Relaxed surfaces of Co6GeSi (P4/mmm)

Miller indices refer to the conventional cell with roughly a = 4.0 Å, c = 5.6 Å. A slab's termination, or an adsorbate's site, needn't be the most stable one. Unless it was free, the lattice is the bulk crystal's, which may come from another functional.

A (112) slab with O added as an adsorbate (Co60Ge10OSi10, net moment 96.3 μB), relaxed in r2SCAN with the first 48 atoms held:
81
Lattice="5.5874 7.9329 0 -5.5874 7.9329 0 0 0 22.0034" pbc="T T F"
Ge 0 2.033 5.585
Ge 0 9.966 5.585
Co -2.794 5.987 5.818
Si 0 5.966 5.783
Co 2.794 5.987 5.818
Co -4.184 7.938 5.793
Co -1.404 7.938 5.793
Co 1.404 7.938 5.793
Co 4.184 7.938 5.793
Co -2.794 9.939 5.827
Co 2.794 9.939 5.827
Si 0 13.899 5.783
Co -1.434 4.019 5.881
Co 1.434 4.019 5.881
Co -1.434 11.952 5.881
Co 1.434 11.952 5.881
Co 0 0.045 7.682
Co 0 3.99 7.728
Co 0 7.977 7.682
Co 0 11.923 7.728
Co -1.365 2.048 7.796
Co 1.365 2.048 7.796
Si -2.794 4.018 7.798
Si 2.794 4.018 7.798
Co -1.378 5.954 7.772
Co 1.378 5.954 7.772
Ge -2.794 7.963 7.773
Ge 2.794 7.963 7.773
Co -1.365 9.981 7.796
Co 1.365 9.981 7.796
Co -1.378 13.887 7.772
Co 1.378 13.887 7.772
Co -1.381 3.977 9.739
Co 1.381 3.977 9.739
Co -1.381 11.91 9.739
Co 1.381 11.91 9.739
Si 0 2.03 9.752
Co -2.794 5.996 9.752
Ge 0 5.996 9.752
Co 2.794 5.996 9.752
Co -4.206 8.015 9.765
Co -1.381 8.015 9.765
Co 1.381 8.015 9.765
Co 4.206 8.015 9.765
Co -2.794 9.963 9.752
Si 0 9.963 9.752
Co 2.794 9.963 9.752
Ge 0 13.929 9.752
Co -1.374 2.01 11.709
Co 1.37 2.015 11.705
Ge -2.779 4.031 11.739
Ge 2.796 4.024 11.715
Co -1.393 6.039 11.737
Co 1.4 6.037 11.716
Co 4.208 6.034 11.733
Si -2.792 7.975 11.716
Si 2.805 7.978 11.692
Co -1.367 9.942 11.713
Co 1.363 9.946 11.701
Co -0.002 0.082 11.77
Co -0.022 4.022 11.798
Co -4.193 6.033 11.762
Co -0.02 7.985 11.792
Co -0.002 11.942 11.808
Co -4.189 7.991 13.634
Co 1.455 7.981 13.592
Co 4.153 7.988 13.621
Co 1.426 4.027 13.659
Co -1.405 4.071 13.735
Co 2.821 6.004 13.702
Co -1.443 7.947 13.675
Co -2.79 9.949 13.685
Co 2.786 9.999 13.683
Co -1.402 11.96 13.694
Co 1.38 11.963 13.71
Si -0.029 13.953 13.716
Co -2.941 6.012 13.799
Si 0.206 6.005 13.762
Ge -0.006 2.058 13.913
Ge 0.004 9.937 13.915
O -1.196 6.054 14.717

A (112) slab with O added as an adsorbate (Co60Ge10OSi10, net moment 97 μB), relaxed in r2SCAN with the first 48 atoms held:
81
Lattice="5.5874 7.9329 0 -5.5874 7.9329 0 0 0 22.0034" pbc="T T F"
Ge 0 2.033 5.585
Ge 0 9.966 5.585
Co -2.794 5.987 5.818
Si 0 5.966 5.783
Co 2.794 5.987 5.818
Co -4.184 7.938 5.793
Co -1.404 7.938 5.793
Co 1.404 7.938 5.793
Co 4.184 7.938 5.793
Co -2.794 9.939 5.827
Co 2.794 9.939 5.827
Si 0 13.899 5.783
Co -1.434 4.019 5.881
Co 1.434 4.019 5.881
Co -1.434 11.952 5.881
Co 1.434 11.952 5.881
Co 0 0.045 7.682
Co 0 3.99 7.728
Co 0 7.977 7.682
Co 0 11.923 7.728
Co -1.365 2.048 7.796
Co 1.365 2.048 7.796
Si -2.794 4.018 7.798
Si 2.794 4.018 7.798
Co -1.378 5.954 7.772
Co 1.378 5.954 7.772
Ge -2.794 7.963 7.773
Ge 2.794 7.963 7.773
Co -1.365 9.981 7.796
Co 1.365 9.981 7.796
Co -1.378 13.887 7.772
Co 1.378 13.887 7.772
Co -1.381 3.977 9.739
Co 1.381 3.977 9.739
Co -1.381 11.91 9.739
Co 1.381 11.91 9.739
Si 0 2.03 9.752
Co -2.794 5.996 9.752
Ge 0 5.996 9.752
Co 2.794 5.996 9.752
Co -4.206 8.015 9.765
Co -1.381 8.015 9.765
Co 1.381 8.015 9.765
Co 4.206 8.015 9.765
Co -2.794 9.963 9.752
Si 0 9.963 9.752
Co 2.794 9.963 9.752
Ge 0 13.929 9.752
Co -1.371 2.031 11.724
Co 1.367 2.014 11.704
Ge -2.794 4.028 11.714
Ge 2.794 4.029 11.73
Co 1.393 6.048 11.716
Co 4.195 6.048 11.716
Si -2.794 7.965 11.708
Si 2.794 7.988 11.708
Co -1.367 9.947 11.704
Co 1.371 9.964 11.724
Co -0.002 0.074 11.76
Co 0 4.032 11.828
Co -4.191 6.02 11.768
Co -1.396 6.02 11.768
Co 0.002 8.007 11.76
Co 0 11.965 11.828
Co -4.157 7.98 13.613
Co -1.431 7.98 13.613
Co 1.425 7.985 13.619
Co 4.162 7.985 13.619
Co 1.401 4.069 13.709
Co 2.794 6.019 13.684
Si 0.048 6.051 13.681
Co 2.794 9.938 13.699
Co -2.794 9.994 13.672
Co -1.401 12.002 13.709
Si -0.048 13.984 13.681
Co -1.374 4.068 13.801
Co 1.374 12.001 13.801
Ge 0.021 2.032 13.905
Co -2.794 6.078 13.873
Ge -0.021 9.965 13.905
O -2.794 4.545 14.944
